Relaxed point defects in Nb4AlC2 (Cmcm)

Each is one defect in a periodic cell, named by the atoms that it adds and removes. Nearby atoms may have rearranged, and its site needn't be the most stable one. Unless it was free, the lattice is the bulk crystal's, which may come from another functional.

Br in place of one C atom (Al10BrC19Nb40), relaxed in r2SCAN:
70
Lattice="-8.2145 -5.2941 0 16.429 0 0 0 0 11.298" pbc="T T T"
Nb -4.954 -5.293 0.004
Nb 4.954 -5.293 0.004
Nb 0 -0.023 0.01
C -1.642 -1.446 0.687
C 1.642 -1.446 0.687
C 4.922 -1.422 0.679
C 11.507 -1.422 0.679
Br 8.214 -1.241 0.718
Nb 6.457 -2.923 1.238
Nb 9.972 -2.923 1.238
Nb -3.298 -2.774 1.205
Nb 0 -2.791 1.188
Nb 3.298 -2.774 1.205
Al -1.669 -4.154 2.824
Al 1.669 -4.154 2.824
Al 8.214 -4.17 2.83
Nb 1.647 -0.907 2.821
Nb 4.95 -0.936 2.837
Nb 11.479 -0.936 2.837
Nb 14.782 -0.907 2.821
Al -4.882 -4.205 2.866
Al 4.882 -4.205 2.866
Nb 8.214 -0.854 3.129
Nb -3.287 -2.779 4.443
Nb 0 -2.811 4.438
Nb 3.287 -2.779 4.443
Nb 6.567 -2.814 4.462
Nb 9.862 -2.814 4.462
C 4.931 -1.454 4.974
C 11.498 -1.454 4.974
C -1.638 -1.449 4.952
C 1.638 -1.449 4.952
C 8.214 -1.485 5.101
Nb 3.285 -0.011 5.646
Nb 13.144 -0.011 5.646
Nb 0 -0.026 5.651
Nb 6.558 -0.005 5.696
Nb 9.871 -0.005 5.696
C -3.29 -3.85 6.319
C 3.29 -3.85 6.319
C 0 -3.846 6.348
C 6.573 -3.88 6.352
C 9.856 -3.88 6.352
Nb 8.214 -2.555 6.908
Nb -1.646 -2.503 6.854
Nb 1.646 -2.503 6.854
Nb 4.938 -2.524 6.861
Nb 11.491 -2.524 6.861
Nb -3.297 -4.364 8.445
Nb 3.297 -4.364 8.445
Al 0 -1.139 8.44
Al 3.316 -1.139 8.442
Al 13.113 -1.139 8.442
Nb -6.556 -4.445 8.474
Nb 0 -4.359 8.488
Nb 6.556 -4.445 8.474
Al 6.563 -1.093 8.456
Al 9.866 -1.093 8.456
Nb 8.214 -2.621 9.965
Nb 4.949 -2.491 10.073
Nb 11.48 -2.491 10.073
Nb -1.643 -2.447 10.067
Nb 1.643 -2.447 10.067
C 6.562 -3.877 10.599
C 9.867 -3.877 10.599
C -3.361 -3.779 10.568
C 0 -3.818 10.6
C 3.361 -3.779 10.568
Nb -1.899 -5.163 11.138
Nb 1.899 -5.163 11.138
